Relaxed point defects in Ag2CdGeS4 (Pna21)

Each is one defect in a periodic cell, named by the atoms that it adds and removes. Nearby atoms may have rearranged, and its site needn't be the most stable one. Unless it was free, the lattice is the bulk crystal's, which may come from another functional.

In in place of one Ge atom (Ag16Cd8Ge7InS32, charge +1, atomic moments summing to 1.6 μB), relaxed in r2SCAN:
64
Lattice="0 8.0412 -6.6386 0 8.0412 6.6386 13.8207 0 0" pbc="T T T"
S 9.116 7.944 -5.922
S 2.328 8.036 -5.873
Ag 5.867 5.929 -3.372
Ag 2.273 8.03 -3.395
Cd 9.117 8.108 -3.373
Ag 12.739 6.042 -3.313
Ge 5.699 10.005 -3.328
Ge 12.585 10.114 -3.331
S 4.679 3.809 -2.592
S 11.539 3.884 -2.6
S 4.7 8.127 -2.623
S 11.562 8.253 -2.615
S 0.871 10 -2.581
S 7.797 10.116 -2.553
S 4.643 11.842 -2.603
S 11.556 11.966 -2.599
S 1.249 5.997 -2.29
S 8.161 6.047 -2.24
Ag 4.718 4.03 -0.092
Cd 11.635 4.107 -0.056
Ge 1.25 5.983 -0.054
Cd 4.737 7.972 -0.07
Ag 11.607 8.083 -0.119
Ag 1.016 9.975 -0.064
Ag 4.681 12.043 -0.092
Ag 1.048 1.994 -0.035
Ag 8.007 2.109 -0.025
Ge 8.155 6.091 -0.014
Ag 7.978 10.099 -0.029
Cd 11.556 12.15 -0.034
In 1.209 14.025 0.003
Ge 8.109 14.12 -0.014
S 2.284 4.131 0.644
S 2.276 7.856 0.629
S 9.193 4.24 0.712
S 12.971 6.113 0.711
S 9.192 7.94 0.707
S 9.111 12.255 0.72
S 6.005 14.027 0.731
S 6.065 5.982 0.775
S 2.315 11.973 0.758
S 12.724 14.176 0.827
S 5.732 2.026 1.087
S 12.567 2.035 1.078
S 5.7 10.019 1.085
S 12.566 10.084 1.082
Ag 2.265 8.047 3.125
Cd 2.21 3.959 3.203
Ag 9.145 4.018 3.217
Ag 9.126 12.053 3.22
Ag 5.835 5.94 3.319
Ag 12.746 6.049 3.257
Cd 9.111 8.097 3.257
Ge 5.689 9.987 3.31
Ge 12.592 10.085 3.312
Cd 2.23 11.928 3.268
S 4.655 8.137 4.023
S 11.563 8.214 4.01
S 0.862 9.947 4.09
S 7.79 10.097 4.084
S 1.245 6.039 4.197
S 8.153 6.043 4.397
Ag 11.521 8.104 6.506
Cd 4.703 8.034 6.589

In in place of one Ge atom (Ag32Cd16Ge15InS64, charge -1), relaxed in r2SCAN:
128
Lattice="0 -8.0412 -13.2771 0 8.0412 -13.2771 13.8207 -8.0412 0" pbc="T T T"
Ag 9.122 -4.001 -23.364
Ag 2.197 0.013 -23.363
Ge 12.565 -5.963 -23.253
Ag 5.842 -2.067 -23.224
S 11.536 -7.831 -22.552
S 7.749 -5.945 -22.481
S 4.627 -4.223 -22.546
S 0.827 1.954 -22.479
S 1.258 -2.029 -22.17
Ag 11.598 -8.033 -20.047
Ag 4.681 -4.023 -20.037
Cd 11.591 -3.9 -19.952
Cd 4.694 -0.067 -19.977
Ag 7.98 -5.969 -19.937
Ge 1.244 -2.053 -19.94
Ge 8.124 -1.94 -19.933
Ag 1.01 1.95 -19.923
S 12.976 -9.972 -19.158
S 9.177 -8.138 -19.21
S 2.26 -3.894 -19.214
S 9.126 -3.807 -19.223
S 6.033 -2.06 -19.159
S 2.253 -0.194 -19.235
S 5.698 -6.017 -18.829
S 12.513 -6.001 -18.839
Cd 9.079 -7.935 -16.662
Cd 2.175 -4.121 -16.671
Ag 9.11 -4.004 -16.725
Ag 2.205 0.014 -16.734
Cd 9.104 0.097 -16.669
Cd 2.196 3.893 -16.669
Ag 12.744 -9.985 -16.608
Ge 5.674 -6.069 -16.611
Ge 12.559 -5.981 -16.615
Ag 5.84 -2.072 -16.605
Ag 12.739 -1.96 -16.568
Ge 5.673 1.96 -16.61
S 11.525 -12.151 -15.898
S 4.666 -7.924 -15.877
S 11.522 -7.842 -15.913
S 4.625 -4.222 -15.901
S 11.523 -4.147 -15.87
S 4.637 0.113 -15.896
S 0.811 -6.078 -15.816
S 7.755 -5.948 -15.81
S 0.811 1.932 -15.807
S 1.254 -2.033 -15.565
S 8.159 -10.015 -15.531
S 8.162 -1.97 -15.525
Cd 11.636 -11.957 -13.356
Ag 11.602 -8.03 -13.41
Ag 4.712 -4.006 -13.398
Cd 4.726 -0.087 -13.352
Ag 11.606 0.013 -13.391
Ag 4.701 4.025 -13.381
Ge 8.15 -9.988 -13.304
Cd 4.727 -8.127 -13.337
Ag 1.039 -6.108 -13.269
Ag 7.969 -5.959 -13.262
Cd 11.632 -3.919 -13.338
Ge 1.242 -2.068 -13.335
Ge 8.151 -1.942 -13.299
Ag 1.049 1.959 -13.266
Ag 7.973 2.082 -13.273
Ge 1.243 5.975 -13.314
S 9.186 -11.841 -12.592
S 2.276 -8.25 -12.593
S 9.177 -8.144 -12.573
S 2.27 -3.924 -12.635
S 9.181 -3.798 -12.584
S 2.277 -0.201 -12.646
S 9.179 -0.1 -12.566
S 2.269 4.132 -12.568
S 6.071 -10.11 -12.5
S 12.979 -9.976 -12.547
S 6.072 -2.063 -12.5
S 12.981 -1.936 -12.512
S 12.54 -14.03 -12.205
S 5.644 -6.051 -12.21
S 12.545 -5.995 -12.213
S 5.65 1.984 -12.21
Cd 2.165 -4.091 -10.074
Ag 9.11 -4.008 -10.08
Ag 2.234 0.067 -10.138
Ag 12.749 -10.008 -9.963
Cd 9.096 -7.941 -10.021
Ge 5.654 -6.074 -9.981
Ge 12.562 -5.967 -9.985
Ag 12.754 -1.941 -9.959
Cd 9.089 0.106 -10.018
Ge 5.662 1.959 -9.982
Cd 2.174 3.933 -10.02
Ag 5.827 -2.071 -9.94
S 4.63 -7.926 -9.254
S 11.538 -7.829 -9.285
S 4.621 -4.232 -9.272
S 11.535 -4.116 -9.256
S 4.641 0.127 -9.252
S 11.529 -12.173 -9.239
S 7.743 -5.958 -9.202
S 0.822 1.957 -9.197
S 1.285 -2.003 -9.099
S 8.165 -10.01 -8.887
S 8.164 -1.967 -8.894
Ag 11.562 -7.996 -6.791
Ag 4.72 -4.036 -6.762
Ag 7.97 -5.933 -6.654
Cd 11.628 -3.911 -6.707
In 1.234 -2.055 -6.656
Ge 8.136 -1.933 -6.664
Cd 4.699 -0.031 -6.68
Ag 1.029 1.988 -6.647
S 9.177 -3.787 -5.954
S 9.129 -8.127 -5.932
S 2.349 -4.094 -5.874
S 6.054 -2.052 -5.898
S 2.343 -0.005 -5.874
S 12.764 -9.954 -5.803
S 5.681 -6.071 -5.553
S 12.529 -5.983 -5.568
Ag 9.101 -4.013 -3.453
Ag 2.22 0.018 -3.387
Ge 12.556 -5.96 -3.341
Ag 5.839 -2.078 -3.348
S 11.531 -7.809 -2.609
S 4.653 -4.23 -2.598
S 7.759 -5.967 -2.544
S 1.26 -2.053 -2.256

In in place of one Ge atom (Ag32Cd16Ge15InS64, atomic moments summing to 0.8 μB), relaxed in r2SCAN:
128
Lattice="0 -8.0412 -13.2771 0 8.0412 -13.2771 13.8207 -8.0412 0" pbc="T T T"
Ag 9.12 -4.011 -23.36
Ag 2.197 0.007 -23.367
Ge 12.566 -5.97 -23.264
Ag 5.841 -2.07 -23.223
S 11.542 -7.837 -22.552
S 7.745 -5.957 -22.479
S 4.621 -4.227 -22.543
S 0.831 1.956 -22.49
S 1.252 -2.03 -22.173
Ag 11.593 -8.033 -20.045
Ag 4.673 -4.023 -20.032
Cd 11.574 -3.912 -19.959
Cd 4.679 -0.065 -19.977
Ag 7.972 -5.973 -19.938
Ge 1.237 -2.052 -19.944
Ge 8.116 -1.944 -19.937
Ag 0.998 1.951 -19.949
S 12.968 -9.976 -19.161
S 9.172 -8.138 -19.214
S 2.254 -3.893 -19.215
S 9.117 -3.81 -19.213
S 6.026 -2.056 -19.158
S 2.238 -0.189 -19.235
S 5.696 -6.02 -18.833
S 12.526 -6.002 -18.847
Cd 9.081 -7.944 -16.661
Cd 2.17 -4.132 -16.668
Ag 9.112 -4.015 -16.713
Ag 2.205 0.003 -16.733
Cd 2.198 3.882 -16.656
Ag 12.749 -10.003 -16.611
Ge 5.673 -6.073 -16.61
Ge 12.561 -5.991 -16.617
Ag 5.84 -2.077 -16.601
Ag 12.74 -1.986 -16.59
Cd 9.111 0.094 -16.649
Ge 5.672 1.958 -16.603
S 11.535 -12.167 -15.908
S 4.673 -7.936 -15.876
S 11.528 -7.856 -15.923
S 4.622 -4.228 -15.899
S 11.525 -4.157 -15.868
S 4.635 0.111 -15.897
S 0.819 -6.102 -15.832
S 7.755 -5.959 -15.807
S 0.811 1.92 -15.806
S 1.253 -2.042 -15.566
S 8.17 -10.027 -15.529
S 8.16 -1.976 -15.524
Cd 11.632 -11.973 -13.366
Ag 11.598 -8.032 -13.416
Ag 4.709 -4.007 -13.394
Ag 11.604 0.002 -13.401
Ag 4.694 4.024 -13.376
Ge 8.153 -9.993 -13.3
Cd 4.727 -8.126 -13.327
Ag 1.036 -6.113 -13.287
Ag 7.969 -5.965 -13.256
Cd 11.627 -3.929 -13.33
Ge 1.24 -2.076 -13.337
Ge 8.151 -1.948 -13.296
Cd 4.72 -0.093 -13.349
Ag 1.041 1.948 -13.264
Ag 7.974 2.076 -13.273
Ge 1.237 5.968 -13.314
S 9.188 -11.849 -12.588
S 12.97 -9.984 -12.559
S 2.27 -8.255 -12.598
S 9.181 -8.146 -12.569
S 2.264 -3.936 -12.639
S 9.179 -3.804 -12.577
S 2.27 -0.209 -12.637
S 9.181 -0.102 -12.571
S 2.26 4.122 -12.573
S 6.073 -10.114 -12.499
S 6.07 -2.066 -12.496
S 12.976 -1.945 -12.513
S 12.542 -14.041 -12.214
S 5.646 -6.047 -12.201
S 12.543 -6.006 -12.207
S 5.651 1.981 -12.213
Cd 2.175 -4.087 -10.079
Ag 9.119 -4.01 -10.072
Ag 2.235 0.044 -10.122
Ag 12.724 -10.015 -9.991
Cd 9.102 -7.941 -10.019
Ge 5.655 -6.077 -9.973
Ge 12.565 -5.974 -9.982
Ag 12.752 -1.952 -9.96
Cd 9.094 0.101 -10.024
Ge 5.654 1.959 -9.987
Cd 2.168 3.931 -10.021
Ag 5.833 -2.072 -9.94
S 4.628 -7.928 -9.254
S 11.545 -7.835 -9.265
S 4.624 -4.226 -9.255
S 11.539 -4.125 -9.254
S 4.637 0.115 -9.256
S 11.534 -12.173 -9.248
S 7.748 -5.958 -9.195
S 0.827 1.949 -9.198
S 1.244 -2.006 -9.111
S 8.167 -10.013 -8.888
S 8.163 -1.972 -8.895
Ag 11.528 -7.991 -6.767
Ag 4.696 -4.033 -6.734
Cd 11.628 -3.915 -6.707
In 1.233 -2.042 -6.669
Ge 8.137 -1.938 -6.669
Cd 4.701 -0.032 -6.688
Ag 1.038 2.003 -6.653
Ag 7.962 -5.933 -6.65
S 9.177 -3.792 -5.952
S 9.119 -8.12 -5.927
S 2.326 -4.097 -5.881
S 6.049 -2.053 -5.897
S 2.338 0.001 -5.878
S 12.755 -9.953 -5.82
S 5.683 -6.065 -5.556
S 12.543 -5.988 -5.58
Ag 9.119 -4.02 -3.451
Ge 12.564 -5.975 -3.35
Ag 2.248 -0.018 -3.389
Ag 5.858 -2.081 -3.343
S 11.542 -7.825 -2.619
S 4.654 -4.226 -2.599
S 7.761 -5.965 -2.546
S 1.24 -2.058 -2.263
